Relaxed structures from a DFT study of Ni on Al's site in GaAl7N8 (Cm)

They can include metastable forms and reference structures, such as a clean host or a free molecule. Learned potentials proposed many of the starting structures, and made any amorphous part.

A periodic cell (Al55Ga8N64Ni, charge -1, atomic moments summing to 1.8 μB), relaxed in r2SCAN:
128
Lattice="-10.0192 -6.2314 0.0014 10.0192 -6.2314 -0.0014 -0.0004 -6.2314 10.7936" pbc="T T T"
Ga -0.004 -12.463 0.007
Al 0.008 -9.351 0.004
Ga 4.999 -9.354 0.002
N -1.899 -9.348 0.001
N -6.912 -6.235 0
Al -5.007 -6.232 0.006
N 3.106 -6.236 -0.001
Al 5.01 -6.232 0
N -1.903 -3.117 0.003
Al 0.005 -3.114 0.002
Al -2.506 -10.899 0.91
N 0.61 -10.872 0.922
Al 2.508 -10.911 0.923
Al -7.512 -7.8 0.904
N -4.378 -7.756 0.914
Al -2.495 -7.792 0.905
N 0.614 -7.822 0.926
Al 2.512 -7.792 0.911
N 5.617 -7.759 0.922
Al 7.513 -7.795 0.908
N -4.385 -4.708 0.921
Al -2.5 -4.672 0.908
Al 2.513 -4.677 0.906
N 5.618 -4.704 0.92
N 0.615 -4.641 0.925
N 0.608 -1.593 0.917
N -6.866 -7.915 2.621
Al 0.008 -14.015 2.705
Al -5.006 -10.909 2.706
N -1.906 -10.891 2.695
Al 0.009 -10.911 2.711
Al 4.994 -10.905 2.702
N 3.138 -10.821 2.66
Al -5.017 -7.799 2.692
N -1.898 -7.792 2.702
Al 0.002 -7.792 2.706
N 3.111 -7.777 2.706
Al 5.011 -7.791 2.707
N 8.114 -7.805 2.694
N -1.898 -4.673 2.703
Al 0.002 -4.673 2.704
N 3.114 -4.703 2.701
Al -2.465 -12.463 3.598
N 0.48 -12.462 3.604
Ni 2.512 -12.506 3.576
Al -7.494 -9.357 3.584
N -4.409 -9.353 3.604
Al 2.52 -9.358 3.596
Al -2.514 -9.349 3.593
N 0.619 -9.34 3.564
N 5.61 -9.346 3.604
Al 7.505 -9.348 3.592
N -4.391 -6.237 3.56
Al -2.5 -6.233 3.597
N 0.591 -6.232 3.6
Al 2.496 -6.237 3.593
N 5.646 -6.234 3.561
N 0.623 -3.123 3.56
Ga 0.002 -15.572 5.393
N -1.915 -12.461 5.414
Al 0.006 -12.457 5.393
Ga 4.98 -12.457 5.397
N -6.916 -9.347 5.398
Al -5.01 -9.342 5.397
N -1.958 -9.346 5.397
Ga -0.003 -9.347 5.395
N 3.104 -9.337 5.405
Al 5.009 -9.347 5.398
N 8.065 -9.345 5.395
N -1.904 -6.23 5.4
Al 0.001 -6.229 5.398
N 3.051 -6.229 5.395
Ga 5.01 -6.23 5.393
N 3.068 -12.445 5.495
Al -2.504 -14.015 6.305
N 0.608 -13.989 6.325
Al 2.506 -14.011 6.3
Al -7.509 -10.897 6.303
N -4.4 -10.869 6.324
Al -2.507 -10.907 6.305
N 0.604 -10.928 6.327
Al 2.501 -10.899 6.302
N 5.634 -10.865 6.321
Al 7.518 -10.905 6.301
N -4.391 -7.823 6.322
Al -2.505 -7.785 6.303
N 0.614 -7.751 6.323
Al 2.509 -7.79 6.304
N 5.621 -7.82 6.322
N 0.615 -4.706 6.321
Al -5.01 -14.021 8.1
N -1.898 -14.017 8.1
Al 0.003 -14.019 8.097
N 3.111 -14.032 8.104
Al -10.017 -10.906 8.101
N -6.911 -10.901 8.099
Al -5.011 -10.903 8.1
N -1.901 -10.907 8.101
Al 0 -10.904 8.098
N 3.11 -10.891 8.105
Al 5.007 -10.898 8.093
N 8.122 -10.909 8.097
Al -5.011 -7.793 8.095
N -1.9 -7.784 8.099
Al 0 -7.785 8.1
N 3.108 -7.79 8.099
Al -2.487 -15.578 8.996
N 0.591 -15.58 8.994
Al 2.497 -15.577 8.99
Al -7.497 -12.461 9
N -4.416 -12.461 8.995
Al -2.512 -12.463 8.993
N 0.625 -12.461 8.955
Al 2.525 -12.461 8.987
N 5.598 -12.462 8.99
Al 7.503 -12.462 8.99
N -4.384 -9.348 8.959
Al -2.489 -9.347 8.996
N 0.588 -9.343 8.993
Al 2.494 -9.349 8.984
N 5.638 -9.344 8.955
N 0.625 -6.23 8.959
N 3.048 -15.578 10.782
N -1.947 -12.463 10.791
Ga 0.006 -12.463 10.792
N 8.055 -12.463 10.791
N 3.048 -9.359 10.769
Ga 4.998 -9.341 10.791

A periodic cell (Al55Ga8N64Ni, charge +1, atomic moments summing to 1.7 μB), relaxed in r2SCAN:
128
Lattice="-10.0192 -6.2314 0.0014 10.0192 -6.2314 -0.0014 -0.0004 -6.2314 10.7936" pbc="T T T"
N -1.902 -9.349 0.004
Al 0.004 -9.344 0.001
N -1.96 -6.232 -0.001
Ga -0.004 -6.231 0.002
N 3.11 -6.232 0.003
Al 5.019 -6.231 0.003
N -1.902 -3.114 0.004
Al 0.004 -3.119 0.001
Al -2.492 -10.905 0.906
N 0.62 -10.873 0.922
Al 2.507 -10.913 0.88
Al -7.513 -7.782 0.881
N -4.397 -7.757 0.921
Al -2.498 -7.794 0.905
N 0.616 -7.821 0.924
Al 2.509 -7.785 0.907
N 5.633 -7.756 0.927
Al 7.527 -7.789 0.905
N -4.397 -4.704 0.92
Al -2.498 -4.669 0.905
Al 2.509 -4.678 0.907
N 5.633 -4.706 0.926
N 0.615 -4.641 0.924
N 0.62 -1.589 0.921
N -1.873 -10.912 2.71
Al 0.027 -10.873 2.691
N 3.113 -10.883 2.686
N -6.908 -7.812 2.687
Al -4.982 -7.786 2.698
N -1.898 -7.795 2.701
Al 0.003 -7.786 2.7
N 3.114 -7.783 2.702
Al 5.012 -7.784 2.699
N 8.146 -7.784 2.708
Al -4.981 -4.676 2.697
N -1.898 -4.669 2.701
Al 0.002 -4.678 2.699
N 3.114 -4.68 2.701
Al 5.012 -4.679 2.698
Al 0.027 -1.591 2.69
Al -2.488 -12.463 3.603
N 0.615 -12.464 3.619
Ni 2.521 -12.463 3.598
Al -7.502 -9.37 3.612
N -4.416 -9.349 3.595
Al -2.504 -9.347 3.596
N 0.63 -9.339 3.568
Al 2.518 -9.325 3.611
N 5.604 -9.345 3.594
Al 7.515 -9.348 3.595
N -4.38 -6.231 3.558
Al -2.475 -6.232 3.597
N 0.59 -6.231 3.598
Al 2.495 -6.232 3.596
N 5.641 -6.231 3.561
N 0.629 -3.124 3.568
N -1.886 -12.463 5.397
Al 0.014 -12.463 5.446
N 3.029 -12.463 5.422
N -6.91 -9.353 5.401
Al -5.002 -9.353 5.398
N -1.96 -9.345 5.397
Ga -0.009 -9.338 5.403
N 3.11 -9.341 5.401
Al 5.017 -9.341 5.397
N 8.059 -9.35 5.396
Ga -4.994 -6.231 5.383
N -1.905 -6.231 5.399
Al 0.004 -6.231 5.4
N 3.054 -6.232 5.395
Ga 5.007 -6.231 5.396
Ga -0.009 -3.124 5.403
Al 2.496 -14.058 6.316
Al -2.497 -14.02 6.308
N 0.613 -13.997 6.33
Al -7.513 -10.909 6.307
N -4.39 -10.874 6.319
Al -2.497 -10.905 6.308
N 0.613 -10.928 6.329
Al 2.496 -10.868 6.317
N 5.612 -10.876 6.315
Al 7.517 -10.911 6.304
N -4.408 -7.817 6.315
Al -2.503 -7.783 6.305
N 0.613 -7.755 6.323
Al 2.506 -7.786 6.306
N 5.629 -7.819 6.318
N 0.613 -4.707 6.322
Al -5.005 -14.022 8.098
N -1.898 -14.018 8.101
Al -0.002 -14.021 8.111
N 3.11 -14.025 8.098
Al 5.01 -14.02 8.101
N -6.906 -10.902 8.097
Al -5.005 -10.903 8.099
N -1.898 -10.909 8.101
Al -0.002 -10.905 8.111
N 3.11 -10.901 8.099
Al 5.01 -10.905 8.101
N 8.117 -10.909 8.096
Al 10.019 -10.907 8.099
N -1.902 -7.785 8.097
Al -0.001 -7.788 8.1
N 3.113 -7.793 8.096
Al -2.489 -15.58 8.995
N 0.591 -15.58 8.998
Al 2.494 -15.584 8.989
Al -7.498 -12.463 8.987
N -4.418 -12.463 8.993
Al -2.515 -12.463 8.991
N 0.625 -12.463 8.961
Al 2.521 -12.463 8.997
N 5.6 -12.463 8.994
Al 7.504 -12.463 8.988
N -4.386 -9.345 8.956
Al -2.49 -9.346 8.995
N 0.591 -9.346 8.998
Al 2.494 -9.342 8.99
N 5.634 -9.349 8.955
N 0.624 -6.231 8.957
N 3.056 -15.577 10.791
Ga 5.01 -15.572 10.79
N -6.909 -12.463 10.789
Al -5.001 -12.462 10.789
N 8.067 -12.463 10.789
Ga 5.01 -9.352 10.79
N 3.056 -9.349 10.791
Ga -0.004 -6.231 10.787

A periodic cell (Al55Ga8N64Ni, charge -2, atomic moments summing to 1 μB), relaxed in r2SCAN:
128
Lattice="-10.0192 -6.2314 0.0014 10.0192 -6.2314 -0.0014 -0.0004 -6.2314 10.7936" pbc="T T T"
Ga -0.008 -12.463 0.012
Al 0.01 -9.355 0.006
Ga 4.987 -9.358 0.005
Al -5.006 -6.232 0.004
N 3.098 -6.232 0
Al 5.002 -6.232 0.001
Al 0.003 -3.113 0.006
Ga 4.992 -3.108 0.001
Al -2.509 -10.899 0.909
N 0.61 -10.874 0.919
Al 2.515 -10.917 0.939
Al -7.51 -7.783 0.906
N -4.365 -7.755 0.905
Al -2.486 -7.793 0.903
N 0.62 -7.823 0.922
Al 2.521 -7.797 0.914
N 5.613 -7.76 0.918
Al 7.507 -7.799 0.906
N -4.379 -4.711 0.915
Al -2.499 -4.674 0.907
Al 2.519 -4.667 0.917
N 5.614 -4.704 0.92
N 0.618 -4.642 0.922
N 0.607 -1.593 0.919
N 3.162 -10.792 2.628
N -6.824 -7.939 2.575
Al 0.006 -14.014 2.715
Al -5.012 -10.903 2.711
N -1.91 -10.883 2.687
Al 0.015 -10.914 2.711
Al 4.976 -10.911 2.701
Al -5.006 -7.791 2.688
N -1.886 -7.79 2.699
Al 0.013 -7.797 2.705
N 3.113 -7.764 2.709
Al 5.012 -7.792 2.709
N 8.102 -7.817 2.685
N -1.892 -4.679 2.698
Al 0.006 -4.676 2.702
N 3.108 -4.687 2.713
Al -2.44 -12.465 3.597
N 0.38 -12.461 3.608
N -4.396 -9.351 3.603
Al 2.538 -9.38 3.582
Al 7.507 -9.354 3.591
Al -7.5 -9.295 3.6
Al -2.506 -9.347 3.592
N 0.63 -9.342 3.56
N 5.617 -9.347 3.604
N -4.372 -6.235 3.558
Al -2.491 -6.234 3.597
N 0.593 -6.235 3.599
Al 2.502 -6.227 3.597
N 5.656 -6.231 3.556
N 0.613 -3.132 3.556
Ni 2.398 -12.722 3.685
Ga 0.001 -15.569 5.388
N -1.927 -12.464 5.428
Al 0.003 -12.465 5.392
Ga 4.977 -12.456 5.386
N -6.899 -9.362 5.409
Ga 0.004 -9.357 5.388
Al 5.013 -9.353 5.393
Al -5.002 -9.341 5.394
N -1.951 -9.347 5.399
N 3.11 -9.335 5.403
N 8.066 -9.349 5.397
N -1.893 -6.232 5.4
Al 0.011 -6.231 5.397
N 3.058 -6.231 5.401
Ga 5.018 -6.231 5.384
N 3.096 -12.437 5.552
Al -2.507 -14.02 6.307
N 0.597 -13.993 6.335
Al 2.497 -14.007 6.258
Al -7.508 -10.899 6.298
N -4.397 -10.87 6.323
Al -2.506 -10.908 6.307
N 0.606 -10.934 6.33
Al 2.506 -10.898 6.297
N 5.638 -10.865 6.324
Al 7.517 -10.908 6.3
N -4.384 -7.823 6.321
Al -2.505 -7.786 6.3
N 0.612 -7.758 6.321
Al 2.509 -7.793 6.296
N 5.619 -7.823 6.322
N 0.614 -4.705 6.321
N -1.905 -14.021 8.107
Al -0.003 -14.021 8.1
N 3.098 -14.04 8.097
Al 4.992 -14.023 8.084
N -6.911 -10.908 8.094
Al -5.012 -10.901 8.096
N -1.903 -10.906 8.106
Al -0.002 -10.906 8.097
N 3.104 -10.883 8.112
Al 4.999 -10.903 8.089
N 8.121 -10.912 8.099
N -1.901 -7.785 8.099
Al -0.001 -7.787 8.097
N 3.107 -7.786 8.093
Al 5.008 -7.793 8.095
Al 0.001 -4.677 8.097
Al -2.496 -15.582 8.996
N 0.582 -15.582 8.994
Al 2.489 -15.581 8.981
Al -7.504 -12.461 8.997
N -4.421 -12.462 8.989
Al -2.518 -12.463 8.991
N 0.625 -12.463 8.955
Al 2.527 -12.465 8.979
N 5.591 -12.464 8.99
Al 7.495 -12.465 8.988
N -4.393 -9.345 8.957
Al -2.5 -9.346 8.996
N 0.581 -9.345 8.994
Al 2.488 -9.342 8.983
N 5.63 -9.349 8.955
N 0.617 -6.233 8.96
N -1.899 -15.581 10.79
N 3.039 -15.579 10.767
N -6.909 -12.462 10.78
N -1.945 -12.463 10.787
Ga 0.007 -12.464 10.792
N 8.048 -12.465 10.788
N -1.905 -9.35 10.791
N 3.043 -9.353 10.763

A periodic cell (Al55Ga8N64Ni, atomic moments summing to 2.6 μB), relaxed in r2SCAN:
128
Lattice="-10.0192 -6.2314 0.0014 10.0192 -6.2314 -0.0014 -0.0004 -6.2314 10.7936" pbc="T T T"
Ga -5.013 -9.344 0.002
N -1.902 -9.348 0.002
Al 0.004 -9.345 -0.001
Al -5.005 -6.231 0.003
Ga 0 -6.231 -0.001
N 3.105 -6.232 0.003
Al 5.013 -6.231 0.001
Ga 10.013 -6.231 0.001
Ga -5.013 -3.118 0.003
N -1.902 -3.116 0.002
Al 0.004 -3.117 -0.001
Al -2.505 -10.901 0.906
N 0.611 -10.87 0.92
Al 2.502 -10.914 0.902
Al -7.517 -7.781 0.903
N -4.391 -7.755 0.924
Al -2.499 -7.792 0.905
N 0.615 -7.821 0.924
Al 2.509 -7.789 0.908
N 5.62 -7.757 0.923
Al 7.514 -7.793 0.904
N -4.391 -4.707 0.924
Al -2.499 -4.671 0.905
Al 2.509 -4.674 0.908
N 5.62 -4.704 0.923
N 0.615 -4.641 0.924
N 0.611 -1.592 0.92
Al -5.006 -10.906 2.705
N -1.899 -10.898 2.698
Al 0.004 -10.898 2.699
N 3.131 -10.871 2.678
N -6.889 -7.824 2.68
Al -4.998 -7.785 2.705
N -1.895 -7.794 2.701
Al 0.004 -7.79 2.702
N 3.112 -7.784 2.703
Al 5.013 -7.788 2.704
N 8.121 -7.798 2.696
Al -4.997 -4.677 2.705
N -1.896 -4.67 2.701
Al 0.004 -4.673 2.702
N 3.112 -4.68 2.703
Al 0.004 -1.565 2.698
Al -2.477 -12.463 3.597
N 0.538 -12.463 3.601
Ni 2.491 -12.463 3.59
Al -7.501 -9.351 3.602
N -4.413 -9.347 3.6
Al -2.511 -9.347 3.595
N 0.624 -9.345 3.561
Al 2.518 -9.344 3.601
N 5.606 -9.347 3.599
Al 7.508 -9.348 3.593
N -4.375 -6.231 3.563
Al -2.48 -6.232 3.598
N 0.593 -6.231 3.598
Al 2.498 -6.232 3.593
N 5.643 -6.231 3.56
N 0.625 -3.118 3.561
N -1.909 -12.463 5.407
Al 0 -12.462 5.408
N 3.065 -12.463 5.436
N -6.914 -9.353 5.402
Al -5.006 -9.346 5.398
N -1.958 -9.347 5.397
Ga -0.006 -9.348 5.396
N 3.105 -9.342 5.401
Al 5.013 -9.347 5.397
N 8.062 -9.348 5.396
Ga 10.014 -9.345 5.394
Ga -5.01 -6.231 5.393
N -1.901 -6.232 5.402
Al 0.006 -6.231 5.399
N 3.053 -6.232 5.394
Ga 5.008 -6.231 5.394
Al -2.507 -14.019 6.306
N 0.61 -13.989 6.325
Al 2.5 -14.035 6.302
Al -7.514 -10.906 6.306
N -4.4 -10.872 6.322
Al -2.507 -10.907 6.306
N 0.61 -10.936 6.324
Al 2.5 -10.892 6.303
N 5.624 -10.871 6.319
Al 7.516 -10.908 6.303
N -4.395 -7.822 6.32
Al -2.503 -7.787 6.305
N 0.611 -7.758 6.321
Al 2.506 -7.789 6.304
N 5.619 -7.821 6.32
N 0.611 -4.704 6.32
Al -5.008 -14.023 8.101
N -1.9 -14.018 8.1
Al 0 -14.019 8.103
N 3.109 -14.027 8.097
N -6.909 -10.902 8.099
Al -5.008 -10.902 8.101
N -1.9 -10.909 8.1
Al 0 -10.907 8.102
N 3.109 -10.899 8.097
Al 5.01 -10.902 8.097
N 8.12 -10.91 8.097
Al -5.009 -7.791 8.098
N -1.899 -7.785 8.099
Al 0.001 -7.786 8.1
N 3.11 -7.794 8.097
Al 0.001 -4.677 8.1
Al -2.489 -15.58 8.995
N 0.591 -15.58 8.992
Al 2.496 -15.58 8.99
Al -7.498 -12.463 8.993
N -4.419 -12.463 8.995
Al -2.515 -12.463 8.992
N 0.626 -12.463 8.957
Al 2.523 -12.463 8.993
N 5.598 -12.463 8.992
Al 7.503 -12.463 8.989
N -4.386 -9.346 8.96
Al -2.49 -9.347 8.995
N 0.592 -9.346 8.992
Al 2.496 -9.347 8.99
N 5.634 -9.348 8.958
N 0.624 -6.231 8.96
N 3.051 -15.581 10.79
N -6.913 -12.463 10.792
N -1.954 -12.463 10.792
N 8.059 -12.463 10.79
N 3.051 -9.345 10.79

A periodic cell (Al55Ga8N64Ni, charge +2, atomic moments summing to 0.9 μB), relaxed in r2SCAN:
128
Lattice="-10.0192 -6.2314 0.0014 10.0192 -6.2314 -0.0014 -0.0004 -6.2314 10.7936" pbc="T T T"
N -1.902 -9.349 0.006
N 3.058 -9.346 0.006
Ga 5.014 -9.339 -0.001
N -6.91 -6.232 0.003
N -1.966 -6.231 0.003
Ga -0.006 -6.231 0.001
N 3.11 -6.232 0
Al 5.019 -6.231 0.001
N 8.065 -6.231 -0.002
N -1.903 -3.114 0.005
N 3.058 -3.117 0.004
Ga 5.014 -3.123 -0.001
Al -2.496 -10.905 0.905
N 0.618 -10.872 0.92
Al 2.494 -10.918 0.871
Al -7.525 -7.78 0.872
N -4.405 -7.758 0.929
Al -2.497 -7.795 0.907
N 0.612 -7.82 0.924
Al 2.504 -7.781 0.906
N 5.63 -7.756 0.928
Al 7.524 -7.789 0.904
N -4.405 -4.704 0.929
Al -2.497 -4.667 0.907
Al 2.504 -4.682 0.905
N 5.63 -4.706 0.928
N 0.612 -4.642 0.924
N 0.617 -1.591 0.919
N -1.874 -10.911 2.708
Al 0.018 -10.862 2.685
N 3.109 -10.899 2.723
N -6.912 -7.797 2.72
Al -4.96 -7.788 2.713
N -1.897 -7.798 2.702
Al 0.003 -7.782 2.699
N 3.115 -7.785 2.699
Al 5.016 -7.783 2.702
N 8.145 -7.784 2.707
Al -4.957 -4.675 2.714
N -1.898 -4.665 2.702
Al 0.002 -4.682 2.698
N 3.115 -4.679 2.698
Al 5.016 -4.68 2.701
Al 0.018 -1.602 2.684
Al -2.487 -12.463 3.6
N 0.636 -12.464 3.6
Ni 2.52 -12.464 3.578
Al -7.51 -9.39 3.622
N -4.414 -9.35 3.601
Al -2.501 -9.35 3.598
N 0.627 -9.337 3.567
Al 2.509 -9.305 3.623
N 5.606 -9.344 3.6
Al 7.518 -9.345 3.597
N -4.366 -6.232 3.563
Al -2.46 -6.232 3.598
N 0.592 -6.232 3.601
Al 2.497 -6.232 3.594
N 5.642 -6.231 3.563
N 0.627 -3.127 3.567
N -1.882 -12.463 5.393
Al 0.011 -12.462 5.446
N 3.049 -12.46 5.362
N -6.907 -9.359 5.401
Al -5 -9.358 5.403
N -1.961 -9.346 5.398
Ga -0.011 -9.335 5.403
N 3.112 -9.334 5.401
Al 5.02 -9.335 5.402
N 8.059 -9.347 5.397
Ga -4.955 -6.23 5.388
N -1.904 -6.231 5.402
Al 0.005 -6.231 5.403
N 3.054 -6.231 5.392
Ga 5.007 -6.231 5.398
Ga -0.011 -3.127 5.403
Al 2.49 -14.073 6.304
Al -2.497 -14.018 6.309
N 0.615 -13.996 6.323
Al -7.512 -10.915 6.312
N -4.389 -10.876 6.324
Al -2.497 -10.907 6.309
N 0.615 -10.929 6.323
Al 2.49 -10.851 6.306
N 5.617 -10.872 6.317
Al 7.525 -10.909 6.307
N -4.403 -7.821 6.317
Al -2.494 -7.785 6.308
N 0.615 -7.755 6.324
Al 2.508 -7.779 6.311
N 5.63 -7.817 6.322
N 0.615 -4.706 6.324
Al -5.005 -14.02 8.103
N -1.896 -14.016 8.099
Al 0 -14.021 8.111
N 3.113 -14.015 8.084
N -6.906 -10.899 8.101
Al -5.005 -10.905 8.103
N -1.896 -10.909 8.099
Al 0 -10.904 8.111
N 3.113 -10.91 8.084
Al 5.016 -10.904 8.103
N 8.118 -10.909 8.098
Al -5.002 -7.789 8.104
N -1.901 -7.785 8.099
Al -0.001 -7.786 8.102
N 3.113 -7.795 8.1
Al -0.001 -4.677 8.102
Al -2.486 -15.579 8.995
N 0.596 -15.581 8.995
Al 2.495 -15.582 8.987
Al -7.496 -12.463 8.987
N -4.417 -12.462 9
Al -2.513 -12.463 8.991
N 0.622 -12.463 8.96
Al 2.515 -12.462 8.996
N 5.602 -12.463 8.994
Al 7.506 -12.462 8.99
N -4.385 -9.346 8.959
Al -2.487 -9.347 8.995
N 0.596 -9.344 8.995
Al 2.496 -9.345 8.988
N 5.634 -9.347 8.958
N 0.628 -6.231 8.96
Al 0.002 -15.571 10.79
Al -5.003 -12.463 10.793
Al 0.002 -9.355 10.79
Ga -0.01 -6.232 10.785

A periodic cell (Al55Ga8N64Ni, charge -2, atomic moments summing to 1 μB), relaxed in r2SCAN:
128
Lattice="-10.0192 -6.2314 0.0014 10.0192 -6.2314 -0.0014 -0.0004 -6.2314 10.7936" pbc="T T T"
Ga 4.977 -9.358 0.004
Al -5.007 -6.231 0.006
N 3.095 -6.231 -0.001
Al 4.999 -6.231 0
Ga 10.004 -6.231 0.007
Ga 4.978 -3.103 0.004
Al -2.514 -10.894 0.903
N 0.59 -10.864 0.909
N -4.381 -7.754 0.918
Al -2.501 -7.79 0.906
N 0.614 -7.82 0.92
Al 2.515 -7.798 0.913
N 5.609 -7.76 0.917
Al 7.505 -7.799 0.902
N -4.379 -4.707 0.916
Al -2.499 -4.672 0.905
Al 2.515 -4.663 0.913
N 5.61 -4.701 0.917
N 0.614 -4.641 0.921
N 0.59 -1.597 0.908
Al 2.493 -10.945 0.952
Al -7.526 -7.75 0.953
N 3.185 -10.732 2.63
N -6.844 -7.953 2.635
Al 0.004 -14.012 2.702
Al -5.006 -10.906 2.708
N -1.917 -10.879 2.683
Al 0.006 -10.916 2.703
Al 5.005 -10.895 2.705
Al -5.021 -7.795 2.707
N -1.892 -7.787 2.699
Al 0.006 -7.793 2.702
N 3.113 -7.759 2.708
Al 5.013 -7.787 2.707
N 8.101 -7.815 2.681
N -1.892 -4.675 2.699
Al 0.005 -4.67 2.702
N 3.113 -4.702 2.707
Ni 2.401 -12.446 3.297
Al -2.441 -12.462 3.593
N 0.386 -12.465 3.597
N -4.398 -9.355 3.608
Al -7.492 -9.344 3.598
Al -2.509 -9.345 3.592
N 0.624 -9.341 3.557
Al 2.529 -9.347 3.597
N 5.624 -9.336 3.607
Al 7.511 -9.348 3.592
N -4.377 -6.231 3.557
Al -2.496 -6.231 3.597
N 0.59 -6.231 3.598
Al 2.498 -6.23 3.598
N 5.658 -6.231 3.557
N 0.623 -3.122 3.557
Ga 0.003 -15.568 5.388
N -1.92 -12.462 5.421
Al 0.014 -12.463 5.385
Ga 4.949 -12.462 5.38
N -6.911 -9.357 5.408
Ga 0.002 -9.356 5.388
Al 5.012 -9.351 5.396
Al -5.008 -9.341 5.396
N -1.952 -9.346 5.397
N 3.109 -9.335 5.407
N 8.067 -9.347 5.397
N -1.897 -6.231 5.399
Al 0.006 -6.231 5.397
N 3.055 -6.23 5.401
Ga 5.016 -6.23 5.385
N 3.078 -12.462 5.507
Al -2.506 -14.016 6.304
N 0.609 -13.99 6.325
Al 2.512 -14.001 6.281
Al -7.513 -10.898 6.301
N -4.4 -10.871 6.324
Al -2.506 -10.908 6.303
N 0.608 -10.934 6.325
Al 2.511 -10.922 6.281
N 5.631 -10.867 6.319
Al 7.51 -10.908 6.297
N -4.388 -7.825 6.32
Al -2.51 -7.786 6.298
N 0.61 -7.757 6.32
Al 2.506 -7.794 6.3
N 5.62 -7.821 6.322
N 0.61 -4.705 6.32
N -1.904 -14.02 8.102
Al -0.001 -14.019 8.091
N 3.099 -14.043 8.11
Al 4.994 -14.022 8.086
N -6.913 -10.908 8.094
Al -5.014 -10.902 8.098
N -1.904 -10.906 8.102
Al -0.001 -10.906 8.091
N 3.099 -10.882 8.109
Al 4.994 -10.903 8.086
N 8.115 -10.909 8.096
N -1.904 -7.785 8.097
Al -0.004 -7.786 8.096
N 3.106 -7.785 8.093
Al 5.005 -7.791 8.096
Al -0.004 -4.676 8.096
Al -2.503 -15.579 8.993
N 0.578 -15.578 8.989
Al 2.486 -15.586 8.99
Al -7.505 -12.462 8.998
N -4.419 -12.462 8.99
Al -2.517 -12.462 8.989
N 0.623 -12.463 8.952
Al 2.526 -12.462 8.981
N 5.588 -12.462 8.99
Al 7.491 -12.463 8.985
N -4.396 -9.345 8.958
Al -2.503 -9.346 8.993
N 0.578 -9.347 8.989
Al 2.486 -9.338 8.99
N 5.623 -9.348 8.956
N 0.614 -6.231 8.957
N -1.909 -15.573 10.787
Al -0.001 -15.577 10.792
N 3.029 -15.59 10.778
N -6.902 -12.463 10.773
N -1.951 -12.463 10.787
Ga 0.003 -12.462 10.789
N 8.041 -12.463 10.785
N -1.909 -9.351 10.787
Al -0.001 -9.347 10.792
N 3.029 -9.335 10.779

A periodic cell (Al55Ga8N64Ni, charge -2, atomic moments summing to 1 μB), relaxed in r2SCAN:
128
Lattice="-10.0192 -6.2314 0.0014 10.0192 -6.2314 -0.0014 -0.0004 -6.2314 10.7936" pbc="T T T"
Ga -0.008 -12.464 0.014
Al 0.012 -9.353 0.004
Ga 4.981 -9.363 0.008
Ga -5.036 -9.333 0.007
Al -5.007 -6.232 0.012
Ga 0.013 -6.233 0
N 3.099 -6.231 -0.001
Al 5.003 -6.231 -0.001
Al 0.005 -3.115 0.001
Al -2.512 -10.898 0.909
N 0.603 -10.872 0.92
Al -7.519 -7.767 0.935
N -4.367 -7.754 0.914
Al -2.49 -7.793 0.908
N 0.619 -7.823 0.925
Al 2.52 -7.798 0.915
N 5.611 -7.761 0.916
Al 7.505 -7.801 0.906
N -4.371 -4.71 0.918
Al -2.495 -4.675 0.908
Al 2.518 -4.663 0.915
N 5.612 -4.702 0.917
N 0.616 -4.641 0.924
N 0.597 -1.598 0.913
Al 2.508 -10.933 0.956
N 3.175 -10.77 2.639
N -6.843 -7.942 2.606
Al 0.006 -14.017 2.708
Al -5.005 -10.903 2.711
N -1.913 -10.877 2.686
Al 0.013 -10.918 2.709
Al 4.989 -10.903 2.703
Al -5.021 -7.792 2.697
N -1.886 -7.79 2.702
Al 0.012 -7.795 2.705
N 3.115 -7.765 2.711
Al 5.018 -7.792 2.71
N 8.1 -7.825 2.68
N -1.891 -4.679 2.702
Al 0.007 -4.675 2.704
N 3.112 -4.694 2.712
Ni 2.375 -12.581 3.517
Al -2.417 -12.466 3.596
N 0.354 -12.473 3.606
Al 2.538 -9.367 3.593
Al 7.507 -9.352 3.592
Al -7.497 -9.316 3.596
N -4.399 -9.349 3.608
Al -2.511 -9.346 3.593
N 0.627 -9.342 3.562
N 5.621 -9.345 3.611
N -4.375 -6.234 3.558
Al -2.495 -6.234 3.597
N 0.593 -6.234 3.602
Al 2.501 -6.229 3.594
N 5.665 -6.231 3.558
N 0.616 -3.131 3.559
Ga 0.004 -15.568 5.39
Ga -5.002 -12.46 5.387
N -1.927 -12.461 5.434
Al 0.006 -12.464 5.395
Ga 4.961 -12.456 5.385
N -6.912 -9.357 5.408
Ga 0.005 -9.354 5.39
Al 5.01 -9.351 5.398
Al -5.011 -9.337 5.396
N -1.951 -9.345 5.398
N 3.108 -9.329 5.411
N 8.069 -9.346 5.397
N -1.897 -6.231 5.4
Al 0.006 -6.23 5.399
N 3.054 -6.228 5.398
N 3.086 -12.441 5.524
Al -2.507 -14.018 6.308
N 0.603 -13.991 6.33
Al 2.505 -13.996 6.266
Al -7.508 -10.897 6.304
N -4.401 -10.866 6.327
Al -2.508 -10.905 6.307
N 0.605 -10.931 6.329
Al 2.509 -10.907 6.29
N 5.641 -10.865 6.324
Al 7.517 -10.906 6.3
N -4.383 -7.822 6.321
Al -2.505 -7.785 6.301
N 0.614 -7.752 6.324
Al 2.511 -7.789 6.304
N 5.619 -7.822 6.327
N 0.614 -4.707 6.323
N -1.9 -14.019 8.105
Al 0.005 -14.021 8.097
N 3.102 -14.038 8.102
Al -10.019 -10.907 8.101
N -6.914 -10.903 8.1
Al -5.016 -10.901 8.102
N -1.902 -10.906 8.104
Al 0.002 -10.905 8.097
N 3.104 -10.882 8.109
Al 4.998 -10.899 8.088
N 8.12 -10.911 8.098
Al -5.025 -7.793 8.087
N -1.901 -7.784 8.099
Al -0.001 -7.786 8.1
N 3.105 -7.787 8.1
Al 5.005 -7.789 8.102
Al -2.492 -15.58 8.997
N 0.585 -15.581 8.993
Al 2.492 -15.577 8.99
Al -7.5 -12.46 9.003
N -4.414 -12.461 8.995
Al -2.512 -12.463 8.995
N 0.624 -12.462 8.956
Al 2.527 -12.462 8.979
N 5.594 -12.462 8.988
Al 7.497 -12.463 8.99
N -4.389 -9.345 8.96
Al -2.496 -9.346 8.996
N 0.584 -9.344 8.992
Al 2.491 -9.345 8.991
N 5.634 -9.347 8.959
N 0.62 -6.231 8.96
N -1.899 -15.579 10.793
N 3.035 -15.586 10.777
N -6.907 -12.462 10.783
N -1.94 -12.465 10.79
N 8.048 -12.465 10.79
N -1.904 -9.352 10.791
N 3.037 -9.343 10.773
